Relaxed point defects in Ca5Al6O14 (Cmc21)

Each is one defect in a periodic cell, named by the atoms that it adds and removes. Nearby atoms may have rearranged, and its site needn't be the most stable one. Unless it was free, the lattice is the bulk crystal's, which may come from another functional.

Ca in place of one O atom (Al24Ca21O55, charge +4), relaxed in r2SCAN:
100
Lattice="0 -10.9775 0 11.2647 0 0 5.6324 -5.4888 10.2839" pbc="T T T"
Ca 0.097 -10.681 0.12
Ca 5.284 -5.548 0.191
Ca 9.752 -7.422 0.439
Ca 1.59 -7.458 0.491
Ca 3.863 -1.613 0.64
Ca 7.11 -1.56 0.949
O 5.537 -10.817 1.135
O 11.338 -5.56 1.128
O 5.614 -3.253 1.088
O 11.355 -8.828 1.537
O 8.134 -5.77 1.512
O 3.26 -5.726 1.624
O 8.723 -3.027 1.603
O 8.783 -11.209 1.653
O 8.176 -8.508 1.711
O 2.418 -2.999 1.675
O 11.211 -1.547 1.738
O 2.372 -11.198 1.797
O 5.634 -7.127 1.81
O 3.11 -8.49 1.862
Al 9.614 -1.675 2.349
Al 7.291 -7.117 2.367
Al 1.513 -1.661 2.448
Al 4.039 -7.126 2.512
Al 8.345 -4.432 2.645
Al 2.881 -4.357 2.707
Al 8.565 -9.86 2.772
Al 5.588 -10.795 2.885
Al 2.688 -9.858 2.884
Al 11.281 -5.452 2.876
Al 5.602 -3.272 2.904
O 5.668 -12.528 3.323
Al 11.26 -8.714 3.256
O 7.074 -10.233 3.642
O 9.798 -4.791 3.585
O 12.712 -4.732 3.64
O 11.319 -7.035 3.701
O 6.973 -4.062 3.653
O 4.195 -3.887 3.744
O 4.162 -10.247 3.753
O 9.858 -9.54 3.915
O 9.328 -12.746 4.059
O 7.479 -7.094 4.101
O 12.913 -12.62 4.178
O 12.72 -9.393 4.208
O 3.924 -7.079 4.238
Ca 3.837 -12.275 4.969
Ca 7.311 -12.227 5.032
Ca 10.898 -11.516 5.058
Ca 9.503 -6.654 5.069
Ca 13.161 -6.472 5.075
Ca 5.747 -5.706 5.142
Ca 7.256 -8.931 5.491
Ca 9.562 -3.61 5.565
Ca 12.789 -3.46 5.621
Ca 4.271 -8.968 5.666
Al 12.803 -9.465 6.062
O 5.652 -10.934 6.231
O 11.295 -5.409 6.286
O 11.1 -13.222 6.498
O 13.88 -10.748 6.463
O 8.765 -10.975 6.629
O 5.773 -7.592 6.55
O 11.23 -9.593 6.73
O 7.956 -13.558 6.816
O 8.871 -8.054 6.832
O 13.547 -8.026 6.816
O 8.207 -5.306 6.818
O 14.44 -13.425 6.904
O 14.273 -5.236 6.888
O 5.609 -4.191 6.974
Al 9.563 -9.602 7.305
Al 7.222 -14.973 7.592
Al 15.273 -14.868 7.581
Al 13.985 -11.941 7.785
Al 8.46 -12.249 7.859
Al 8.477 -6.673 7.897
Al 14.171 -6.678 7.892
Al 5.653 -11.014 7.975
Al 11.362 -5.439 8.018
Al 11.263 -13.152 8.209
Al 5.757 -7.696 8.278
O 5.786 -9.399 8.708
Ca 11.549 -8.368 8.69
O 11.465 -14.829 8.763
O 12.537 -12.083 8.788
O 7.066 -11.729 8.793
O 15.388 -11.513 8.776
O 10.018 -6.365 8.774
O 15.478 -7.145 8.941
O 12.702 -6.377 8.899
O 9.745 -12.67 9.017
O 9.664 -9.551 9.055
O 7.216 -7.047 9.06
O 7.465 -14.87 9.326
O 15.198 -14.79 9.329
Ca 7.568 -9.765 10.092
Ca 13.193 -15.239 10.205
Ca 9.592 -14.942 10.193
Ca 15.435 -9.694 10.28

Ca in place of one O atom (Al24Ca21O55, charge -2), loosely relaxed in r2SCAN:
100
Lattice="0 -10.9775 0 11.2647 0 0 5.6324 -5.4888 10.2839" pbc="T T T"
Ca 11.251 -10.72 0.112
Ca 4.032 -1.965 0.386
Ca 9.721 -7.474 0.545
Ca 7.265 -1.896 0.463
Ca 1.544 -7.486 0.62
O 5.668 -11.005 1.04
O 11.273 -5.502 1.107
O 5.665 -3.323 1.248
O 2.656 -11.265 1.357
O 11.176 -8.867 1.468
O 8.812 -11.178 1.633
O 3.428 -8.521 1.595
O 7.953 -8.477 1.646
O 8.268 -5.728 1.59
O 11.296 -1.735 1.587
O 5.668 -6.695 1.706
O 3.057 -5.747 1.66
O 2.488 -3.001 1.667
O 8.827 -2.99 1.723
Al 4.088 -7.043 2.344
Al 7.248 -6.996 2.34
Al 1.633 -1.512 2.325
Al 9.738 -1.572 2.386
Al 2.692 -9.866 2.59
Al 8.433 -9.814 2.709
Al 8.455 -4.386 2.731
Al 2.893 -4.332 2.74
Al 5.565 -10.983 2.781
Al 11.316 -5.479 2.849
Al 5.712 -3.351 2.962
Al 11.44 -9.07 3.303
O 5.767 -12.633 3.421
O 11.34 -7.131 3.431
O 6.951 -10.261 3.603
O 4.098 -10.491 3.657
O 9.882 -4.801 3.665
O 12.736 -4.799 3.666
O 7.087 -4.069 3.772
O 4.285 -3.981 3.774
O 13.349 -12.899 4.025
O 9.407 -9.206 4.014
O 9.314 -12.672 4.101
O 4.026 -7.088 4.09
O 7.406 -7.016 4.076
Ca 12.961 -10.917 4.917
Ca 9.629 -6.91 4.873
Ca 13.094 -6.861 4.895
Ca 4.137 -12.63 4.975
Ca 7.306 -12.201 5.026
Ca 5.695 -5.721 5.118
Ca 10.296 -11.034 5.311
Ca 7.324 -8.904 5.438
Ca 4.126 -8.995 5.502
Ca 9.629 -3.573 5.592
Ca 12.807 -3.575 5.586
O 11.243 -5.391 6.205
O 5.607 -11.098 6.278
O 11.242 -13.026 6.396
O 5.702 -7.649 6.472
O 14.4 -5.145 6.742
O 8.613 -10.62 6.838
O 8.873 -7.899 6.833
O 8.073 -5.135 6.771
O 5.596 -3.812 6.825
O 8.071 -13.369 6.862
O 14.383 -13.389 6.869
O 13.895 -10.582 6.926
O 13.756 -7.89 6.866
O 11.231 -9.729 7.277
Al 7.186 -14.762 7.545
Al 15.27 -14.785 7.543
Al 9.583 -9.304 7.646
Al 12.892 -9.261 7.608
Al 8.368 -6.519 7.815
Al 14.183 -6.499 7.848
Al 8.45 -12.02 7.94
Al 14.037 -12.022 7.929
Al 11.276 -5.489 7.936
Al 5.613 -11.024 8.022
Al 11.25 -13.107 8.143
Al 5.651 -7.674 8.21
O 11.246 -14.813 8.614
O 5.592 -9.373 8.688
O 9.847 -6.175 8.719
O 12.715 -6.126 8.763
O 9.854 -12.365 8.9
O 12.657 -12.399 8.926
O 7.026 -11.681 8.887
O 15.474 -11.702 8.874
O 7.082 -6.943 8.912
O 15.525 -6.852 8.909
O 7.347 -14.756 9.277
O 15.099 -14.782 9.271
O 9.345 -9.31 9.343
O 13.121 -9.216 9.331
Ca 9.45 -15.291 10.094
Ca 13.005 -15.18 10.115
Ca 11.26 -10.647 10.147
Ca 15.143 -9.751 10.227
Ca 7.31 -9.726 10.256

Ca in place of one O atom (Al24Ca21O55, charge +3, atomic moments summing to 0.3 μB), relaxed in r2SCAN:
100
Lattice="0 -10.9775 0 11.2647 0 0 5.6324 -5.4888 10.2839" pbc="T T T"
Ca 0.049 -10.683 0.081
Ca 5.426 -5.444 0.197
Ca 9.732 -7.434 0.427
Ca 1.589 -7.453 0.484
Ca 3.909 -1.709 0.6
Ca 7.16 -1.737 0.831
O 5.567 -10.927 1.143
O 11.295 -5.588 1.115
O 5.529 -3.26 1.263
O 11.345 -8.831 1.507
O 8.123 -5.782 1.548
O 3.253 -5.705 1.63
O 8.724 -11.25 1.651
O 8.164 -8.529 1.71
O 8.776 -3.058 1.684
O 2.388 -2.993 1.674
O 2.434 -11.199 1.765
O 3.122 -8.483 1.842
O 5.645 -7.109 1.795
O 11.207 -1.434 1.792
Al 7.287 -7.139 2.38
Al 9.608 -1.665 2.38
Al 1.53 -1.622 2.434
Al 4.047 -7.106 2.479
Al 8.34 -4.453 2.692
Al 2.877 -4.339 2.71
Al 8.552 -9.887 2.763
Al 5.614 -10.862 2.891
Al 2.724 -9.86 2.859
Al 11.261 -5.464 2.859
Al 5.579 -3.267 3.03
Al 11.265 -8.73 3.226
O 5.66 -12.54 3.483
O 9.792 -4.823 3.623
O 12.687 -4.726 3.616
O 4.189 -10.247 3.735
O 7.076 -10.24 3.658
O 11.326 -7.053 3.691
O 6.97 -4.088 3.719
O 4.138 -3.878 3.827
O 9.867 -9.567 3.881
O 9.331 -12.738 4.094
O 7.481 -7.121 4.114
O 12.925 -12.601 4.167
O 12.738 -9.408 4.164
O 3.941 -7.081 4.211
Ca 3.832 -12.264 4.985
Ca 10.922 -11.519 5.049
Ca 13.18 -6.451 5.04
Ca 7.326 -12.2 5.073
Ca 9.513 -6.664 5.068
Ca 5.748 -5.722 5.171
Ca 7.274 -8.956 5.514
Ca 4.291 -8.964 5.639
Ca 9.565 -3.608 5.578
Ca 12.796 -3.453 5.594
Al 12.82 -9.468 6.015
O 5.672 -10.886 6.256
O 11.284 -5.384 6.275
O 13.886 -10.751 6.444
O 11.111 -13.22 6.51
O 11.23 -9.611 6.645
O 5.785 -7.61 6.556
O 8.76 -10.941 6.663
O 7.97 -13.542 6.838
O 8.89 -8.039 6.833
O 13.55 -8.005 6.75
O 8.179 -5.304 6.81
O 14.297 -5.234 6.826
O 14.424 -13.425 6.889
O 5.605 -4.159 6.971
Al 9.593 -9.579 7.327
Al 7.216 -14.959 7.589
Al 15.258 -14.863 7.567
Al 13.971 -11.941 7.781
Al 8.467 -12.227 7.88
Al 8.476 -6.662 7.898
Al 14.181 -6.658 7.863
Al 5.642 -10.994 7.998
Al 11.342 -5.41 8.007
Al 11.25 -13.153 8.23
Al 5.751 -7.692 8.287
Ca 11.681 -8.342 8.523
O 11.43 -14.824 8.79
O 12.556 -12.137 8.803
O 7.067 -11.7 8.8
O 15.396 -11.569 8.754
O 5.712 -9.385 8.75
O 9.989 -6.292 8.78
O 12.705 -6.315 8.831
O 15.524 -7.005 8.913
O 9.745 -12.639 9.028
O 9.723 -9.475 9.071
O 7.225 -7.071 9.056
O 7.445 -14.869 9.322
O 15.161 -14.802 9.315
Ca 7.534 -9.757 10.104
Ca 13.161 -15.295 10.224
Ca 9.563 -15.026 10.203
Ca 15.216 -9.723 10.205

Ca in place of one O atom (Al24Ca21O55, charge +1, atomic moments summing to 0.4 μB), loosely relaxed in r2SCAN:
100
Lattice="0 -10.9775 0 11.2647 0 0 5.6324 -5.4888 10.2839" pbc="T T T"
Ca 11.185 -10.695 0.04
Ca 5.296 -5.453 0.151
Ca 1.544 -7.438 0.435
Ca 9.681 -7.432 0.401
Ca 3.923 -1.753 0.649
Ca 7.357 -1.565 0.806
O 5.589 -10.909 1.111
O 11.301 -5.546 1.108
O 5.658 -3.202 1.171
O 11.239 -8.785 1.392
O 3.209 -5.757 1.559
O 8.15 -5.737 1.572
O 2.53 -11.254 1.669
O 8.901 -11.193 1.697
O 3.135 -8.519 1.722
O 8.092 -8.496 1.683
O 2.435 -3.05 1.696
O 8.872 -2.999 1.73
O 5.623 -7.031 1.803
O 11.309 -1.454 1.76
Al 4.002 -7.143 2.426
Al 7.267 -7.085 2.372
Al 1.611 -1.643 2.42
Al 9.744 -1.623 2.445
Al 8.56 -9.827 2.739
Al 2.905 -4.43 2.699
Al 8.423 -4.403 2.704
Al 2.717 -9.885 2.768
Al 5.622 -10.861 2.856
Al 11.293 -5.467 2.852
Al 5.666 -3.259 2.957
Al 11.255 -8.749 3.126
O 5.661 -12.542 3.454
O 7.088 -10.251 3.62
O 11.305 -7.069 3.617
O 12.75 -4.822 3.647
O 4.19 -10.242 3.669
O 9.852 -4.794 3.652
O 4.277 -4.031 3.694
O 7.06 -4.001 3.716
O 12.651 -9.549 3.836
O 9.813 -9.418 3.884
O 13.074 -12.671 4.134
O 3.829 -7.126 4.149
O 7.424 -7.087 4.106
O 9.543 -12.626 4.167
Ca 3.891 -12.212 5.028
Ca 7.444 -12.17 5.004
Ca 9.5 -6.709 5.02
Ca 11.351 -11.276 5.12
Ca 13.045 -6.706 5.11
Ca 5.639 -5.745 5.103
Ca 7.201 -8.969 5.512
Ca 4.076 -8.991 5.589
Ca 9.688 -3.524 5.587
Ca 12.884 -3.537 5.571
O 5.661 -10.907 6.219
O 11.258 -5.432 6.234
O 11.296 -13.152 6.494
O 13.802 -10.915 6.499
O 5.669 -7.637 6.496
O 8.755 -10.821 6.658
O 8.021 -13.48 6.831
O 14.524 -13.509 6.814
O 8.807 -8.005 6.801
O 8.23 -5.258 6.822
O 14.295 -5.289 6.807
O 11.283 -9.383 6.904
O 13.715 -8.054 6.907
O 5.634 -4.194 6.915
Al 12.991 -9.659 7.445
Al 9.597 -9.475 7.381
Al 7.235 -14.918 7.538
Al 15.288 -14.945 7.536
Al 8.482 -12.113 7.847
Al 13.994 -12.141 7.841
Al 8.404 -6.662 7.877
Al 5.613 -10.99 7.966
Al 14.134 -6.66 7.952
Al 11.232 -5.463 7.96
Al 11.257 -13.201 8.213
Al 5.654 -7.674 8.232
O 11.099 -14.879 8.7
O 15.448 -11.688 8.74
O 5.555 -9.37 8.702
O 7.068 -11.638 8.774
O 9.904 -6.345 8.799
O 12.636 -6.177 8.825
O 9.828 -12.452 8.934
O 15.556 -6.841 8.948
O 12.791 -12.8 8.985
Ca 11.459 -8.225 9.043
O 7.135 -7.074 9
O 9.498 -9.406 9.155
O 7.385 -14.827 9.277
O 15.127 -14.834 9.274
Ca 13.001 -15.013 10.052
Ca 7.352 -9.685 10.121
Ca 14.978 -9.739 10.109
Ca 9.417 -15.215 10.178

Ca in place of one O atom (Al24Ca21O55, charge -1, atomic moments summing to 0.4 μB), relaxed in r2SCAN:
100
Lattice="0 -10.9775 0 11.2647 0 0 5.6324 -5.4888 10.2839" pbc="T T T"
Ca 11.259 -10.724 0.081
Ca 4.03 -1.952 0.393
Ca 9.709 -7.483 0.513
Ca 7.247 -1.912 0.458
Ca 1.556 -7.475 0.575
O 5.639 -11.006 1.052
O 11.292 -5.539 1.116
O 5.645 -3.32 1.26
O 11.196 -8.855 1.428
O 2.582 -11.22 1.455
O 8.788 -11.185 1.63
O 3.399 -8.503 1.618
O 7.963 -8.485 1.645
O 3.081 -5.735 1.642
O 8.27 -5.741 1.585
O 11.282 -1.682 1.631
O 5.674 -6.716 1.71
O 2.48 -3.003 1.664
O 8.823 -3.006 1.707
Al 7.255 -7.008 2.341
Al 1.629 -1.544 2.323
Al 4.093 -7.033 2.351
Al 9.7 -1.583 2.373
Al 2.709 -9.81 2.66
Al 8.432 -9.817 2.71
Al 8.453 -4.398 2.724
Al 2.899 -4.339 2.733
Al 5.575 -10.978 2.795
Al 11.322 -5.515 2.858
Al 5.706 -3.347 2.972
Al 11.36 -9.062 3.23
O 5.763 -12.629 3.429
O 11.354 -7.167 3.495
O 6.968 -10.26 3.62
O 4.108 -10.48 3.673
O 9.885 -4.818 3.656
O 12.74 -4.804 3.66
O 7.084 -4.079 3.765
O 4.264 -3.952 3.784
O 13.3 -12.83 4.035
O 9.47 -9.205 3.982
O 9.298 -12.69 4.09
O 4.032 -7.07 4.095
O 7.414 -7.034 4.077
Ca 9.592 -6.868 4.886
Ca 13.141 -6.813 4.912
Ca 4.122 -12.616 4.97
Ca 7.288 -12.221 5.035
Ca 12.901 -10.888 4.975
Ca 5.715 -5.721 5.128
Ca 10.27 -11.091 5.285
Ca 4.141 -8.995 5.517
Ca 7.318 -8.91 5.461
Ca 9.626 -3.586 5.591
Ca 12.798 -3.566 5.583
O 11.241 -5.396 6.211
O 5.616 -11.089 6.274
O 11.232 -13.022 6.397
O 5.714 -7.649 6.484
O 14.391 -5.155 6.733
O 8.646 -10.619 6.825
O 8.881 -7.892 6.826
O 8.066 -5.147 6.758
O 5.598 -3.818 6.823
O 8.083 -13.375 6.86
O 14.38 -13.392 6.858
O 13.915 -10.576 6.935
O 13.742 -7.891 6.863
O 11.267 -9.647 7.107
Al 7.19 -14.767 7.54
Al 15.267 -14.792 7.53
Al 9.626 -9.294 7.611
Al 12.907 -9.262 7.621
Al 8.366 -6.521 7.821
Al 8.468 -12.02 7.927
Al 14.045 -12.029 7.927
Al 14.177 -6.501 7.853
Al 11.269 -5.485 7.945
Al 5.621 -11.024 8.017
Al 11.253 -13.108 8.148
Al 5.655 -7.682 8.221
O 11.244 -14.811 8.624
O 5.602 -9.379 8.701
O 9.836 -6.162 8.732
O 12.706 -6.136 8.767
O 9.862 -12.354 8.903
O 12.66 -12.388 8.92
O 7.043 -11.676 8.869
O 15.485 -11.711 8.865
O 7.087 -6.949 8.929
O 15.519 -6.867 8.91
O 7.359 -14.768 9.271
O 15.094 -14.798 9.259
O 9.409 -9.303 9.313
O 13.091 -9.24 9.339
Ca 9.449 -15.284 10.119
Ca 13.007 -15.197 10.121
Ca 11.258 -10.666 10.19
Ca 15.141 -9.774 10.223
Ca 7.352 -9.748 10.231

Ca in place of one Al atom (Al23Ca21O56, charge -1), loosely relaxed in r2SCAN:
100
Lattice="0 -10.9775 0 11.2647 0 0 5.6324 -5.4888 10.2839" pbc="T T T"
Ca 0.132 -10.785 0.002
Ca 1.685 -7.508 0.406
Ca 4.008 -2.058 0.394
Ca 7.181 -1.95 0.423
Ca 9.802 -7.491 0.506
O 5.669 -11.089 1.104
O 11.266 -5.515 1.103
O 2.479 -11.492 1.22
O 5.614 -3.348 1.345
O 3.401 -8.431 1.444
O 3.106 -5.761 1.548
O 8.744 -11.23 1.567
O 11.458 -8.894 1.557
O 8.282 -5.756 1.627
O 8.08 -8.504 1.682
O 2.412 -3.138 1.708
O 8.769 -2.999 1.684
O 11.229 -1.519 1.713
O 5.7 -6.748 1.779
Al 4.076 -7.084 2.299
Al 1.61 -1.672 2.253
Al 7.293 -7.053 2.37
Al 9.628 -1.598 2.366
Al 8.483 -9.906 2.695
Al 2.877 -4.487 2.729
Al 8.366 -4.365 2.717
Ca 2.433 -9.907 2.765
Al 11.212 -5.386 2.839
Al 5.627 -10.988 2.85
Al 5.608 -3.316 3.079
Al 11.122 -8.681 3.27
O 10.997 -6.974 3.546
O 5.655 -12.62 3.589
O 7.069 -10.308 3.627
O 12.69 -4.842 3.659
O 9.833 -4.625 3.651
O 4.32 -10.308 3.761
O 7.02 -4.088 3.786
O 4.179 -4.049 3.812
O 9.72 -9.528 3.851
O 13.066 -12.41 3.985
O 3.792 -7.128 4.036
O 9.472 -12.581 4.108
O 7.396 -7.116 4.11
O 12.411 -9.115 4.362
Ca 7.4 -12.155 5.039
Ca 3.875 -12.148 5.033
Ca 12.914 -6.849 4.982
Ca 9.371 -6.512 5.059
Ca 5.545 -5.77 5.094
Ca 11.26 -11.187 5.193
Ca 3.994 -8.988 5.536
Ca 7.232 -8.999 5.512
Ca 12.945 -3.579 5.571
Ca 9.736 -3.424 5.573
O 11.301 -5.399 6.237
O 5.652 -10.976 6.274
O 11.371 -13.161 6.483
O 5.612 -7.69 6.451
O 8.699 -10.695 6.709
O 8.231 -5.205 6.747
O 8.093 -13.425 6.832
O 14.51 -13.438 6.849
O 13.822 -10.719 6.791
O 8.85 -7.944 6.786
O 14.419 -5.196 6.763
O 13.68 -7.938 6.869
O 5.677 -4.073 6.88
O 11.254 -9.658 7.054
Al 7.283 -14.862 7.506
Al 15.35 -14.851 7.544
Al 9.616 -9.378 7.516
Al 12.89 -9.382 7.548
Al 8.519 -12.036 7.844
Al 8.409 -6.591 7.84
Al 14.041 -12.087 7.894
Al 14.167 -6.559 7.852
Al 5.631 -11.019 8.005
Al 11.283 -5.508 7.975
Al 11.289 -13.19 8.222
Al 5.626 -7.716 8.186
O 11.232 -14.875 8.73
O 5.621 -9.393 8.725
O 9.884 -6.275 8.744
O 7.074 -11.698 8.792
O 15.48 -11.705 8.839
O 12.73 -6.147 8.783
O 9.892 -12.35 8.863
O 7.053 -6.957 8.861
O 15.497 -6.941 8.919
O 12.725 -12.5 8.969
O 7.429 -14.84 9.241
O 9.395 -9.351 9.241
O 15.204 -14.799 9.289
O 13.058 -9.339 9.287
Ca 13.082 -15.23 10.135
Ca 9.476 -15.441 10.209
Ca 11.228 -10.698 10.214
Ca 7.381 -9.834 10.194
Ca 15.106 -9.785 10.192

Al in place of one O atom (Al25Ca20O55, charge +1), loosely relaxed in r2SCAN:
100
Lattice="0 -10.9775 0 11.2647 0 0 5.6324 -5.4888 10.2839" pbc="T T T"
Ca 11.133 -10.729 0.037
Ca 7.314 -2.027 0.338
Ca 9.668 -7.483 0.398
Ca 4.119 -1.969 0.419
Ca 1.517 -7.522 0.562
O 5.834 -11.159 0.993
O 11.249 -5.653 1.134
O 5.719 -3.359 1.277
O 8.944 -11.19 1.549
O 11.176 -8.915 1.549
O 8.207 -5.766 1.541
O 2.777 -11.2 1.643
O 7.999 -8.531 1.631
O 3.043 -5.718 1.62
O 3.288 -8.469 1.669
O 5.645 -6.782 1.711
O 8.91 -3.053 1.666
O 2.494 -2.955 1.75
O 11.356 -1.428 1.801
Al 7.239 -7.069 2.325
Al 4.053 -7.008 2.348
Al 9.717 -1.625 2.363
Al 1.722 -1.486 2.353
Al 5.913 -11.027 2.719
Al 8.606 -9.842 2.657
Al 2.904 -4.359 2.734
Al 8.441 -4.435 2.69
Al 3.188 -9.849 2.758
Al 11.311 -5.55 2.877
Al 5.689 -3.338 3.002
Al 11.246 -8.92 3.311
O 5.687 -12.621 3.469
O 4.744 -10.04 3.51
O 7.316 -10.491 3.629
O 9.843 -4.917 3.645
O 12.683 -4.686 3.639
O 11.49 -7.171 3.653
O 4.25 -3.985 3.782
O 7.116 -4.03 3.774
O 9.613 -9.221 3.963
O 9.387 -12.721 4.08
O 13.131 -12.32 4.141
O 7.406 -7.107 4.063
O 3.912 -7.029 4.09
Al 12.969 -10.534 4.609
Ca 4.081 -12.251 4.981
Ca 7.334 -12.343 5.018
Ca 9.536 -6.864 4.977
Ca 13.174 -6.495 5.054
Ca 5.755 -5.714 5.14
Ca 10.379 -11.23 5.433
Ca 7.252 -9.02 5.435
Ca 4.172 -8.891 5.459
Ca 12.724 -3.389 5.545
Ca 9.554 -3.672 5.59
O 5.619 -10.966 6.234
O 11.211 -5.39 6.223
O 11.091 -13.158 6.477
O 13.555 -10.68 6.464
O 5.694 -7.636 6.501
O 14.384 -13.375 6.749
O 14.321 -5.172 6.732
O 13.713 -7.938 6.751
O 8.03 -5.195 6.762
O 5.574 -3.908 6.828
O 8.038 -13.434 6.883
O 8.648 -10.697 6.86
O 8.728 -7.931 6.855
O 11.135 -9.479 7.004
Al 15.229 -14.788 7.467
Al 12.793 -9.283 7.452
Al 7.149 -14.822 7.56
Al 9.526 -9.299 7.629
Al 13.9 -11.991 7.736
Al 14.144 -6.566 7.814
Al 8.293 -6.546 7.865
Al 8.415 -12.088 7.96
Al 5.601 -10.995 7.982
Al 11.228 -5.514 7.962
Al 11.17 -13.192 8.216
Al 5.628 -7.695 8.238
O 11.253 -14.874 8.719
O 15.344 -11.616 8.668
O 5.622 -9.385 8.74
O 12.668 -6.236 8.709
O 12.585 -12.346 8.81
O 9.779 -6.172 8.752
O 6.964 -11.718 8.866
O 15.438 -6.948 8.917
O 9.767 -12.471 8.99
O 7.005 -6.909 8.991
O 15.094 -14.774 9.208
O 13.101 -9.373 9.151
O 7.307 -14.807 9.299
O 9.392 -9.324 9.345
Ca 9.409 -15.253 10.111
Ca 13.051 -15.316 10.113
Ca 11.263 -10.715 10.196
Ca 15.097 -9.843 10.155
Ca 7.362 -9.791 10.265

Al in place of one O atom (Al25Ca20O55, charge +3), loosely relaxed in r2SCAN:
100
Lattice="0 -10.9775 0 11.2647 0 0 5.6324 -5.4888 10.2839" pbc="T T T"
Ca 0.119 -10.649 0.006
Ca 5.221 -5.401 0.212
Ca 9.741 -7.504 0.431
Ca 3.957 -1.996 0.404
Ca 1.69 -7.438 0.49
Ca 7.071 -1.907 0.794
O 5.614 -11.015 1.11
O 11.253 -5.512 1.079
O 5.531 -3.402 1.342
O 11.348 -8.807 1.362
O 8.644 -11.268 1.644
O 2.441 -11.214 1.574
O 8.186 -5.761 1.592
O 8.102 -8.517 1.706
O 2.362 -3.025 1.691
O 8.826 -3.037 1.684
O 11.214 -1.411 1.688
O 3.2 -5.748 1.771
O 3.238 -8.484 1.905
O 5.63 -6.912 2.05
Al 7.313 -7.1 2.415
Al 1.541 -1.593 2.36
Al 9.64 -1.605 2.38
Al 4.023 -7.08 2.67
Al 8.409 -4.41 2.707
Al 2.686 -9.932 2.762
Al 8.5 -9.888 2.75
Al 11.217 -5.442 2.815
Al 2.84 -4.337 2.775
Al 5.626 -10.938 2.854
Al 11.252 -8.792 3.09
Al 5.607 -3.299 3.066
O 5.787 -12.584 3.491
O 11.167 -7.084 3.52
O 4.129 -10.444 3.653
O 7.019 -10.196 3.668
O 9.818 -4.773 3.676
O 12.653 -4.809 3.653
O 7.051 -4.042 3.742
O 9.847 -9.566 3.809
O 12.681 -9.472 3.885
O 4.124 -3.804 3.86
O 9.475 -12.619 4.116
O 12.987 -12.61 4.101
O 7.548 -7.137 4.155
O 3.824 -7.016 4.474
Ca 3.872 -12.523 4.884
Ca 7.451 -12.108 5.048
Ca 12.767 -6.692 5.012
Ca 9.534 -6.699 5.086
Ca 11.208 -11.244 5.154
Ca 6.252 -5.564 5.163
Ca 3.98 -9.454 5.598
Ca 7.219 -8.987 5.579
Ca 9.639 -3.472 5.578
Ca 12.77 -3.511 5.576
O 5.614 -10.939 6.263
Al 3.911 -6.735 6.305
O 11.217 -5.427 6.269
O 5.484 -7.578 6.44
O 11.209 -13.136 6.546
O 14.338 -5.221 6.566
O 13.777 -7.893 6.706
O 8.086 -5.215 6.724
O 8.007 -13.414 6.847
O 8.74 -10.716 6.766
O 13.747 -10.693 6.827
O 14.402 -13.477 6.854
O 11.228 -9.416 6.934
O 8.762 -7.93 6.889
O 5.61 -4.138 6.96
Al 15.23 -14.924 7.527
Al 12.848 -9.334 7.46
Al 7.221 -14.821 7.578
Al 9.601 -9.356 7.562
Al 8.487 -12.065 7.898
Al 13.966 -12.108 7.877
Al 8.37 -6.527 7.892
Al 5.595 -11.03 8.01
Al 11.304 -5.527 8.019
Al 5.601 -7.679 8.233
Al 11.247 -13.184 8.278
Al 13.624 -7.005 8.365
O 15.382 -6.784 8.476
O 5.507 -9.356 8.685
O 11.379 -14.888 8.772
O 7.039 -11.651 8.824
O 15.417 -11.697 8.791
O 9.818 -6.14 8.809
O 7.008 -6.936 8.927
O 9.762 -12.545 9.027
O 12.601 -12.287 8.966
O 13.255 -8.669 9.075
O 7.472 -14.813 9.295
O 15.096 -14.838 9.264
O 9.39 -9.39 9.294
Ca 13.109 -15.282 10.23
Ca 9.537 -15.21 10.24
Ca 15.018 -9.866 10.2
Ca 7.278 -9.719 10.18
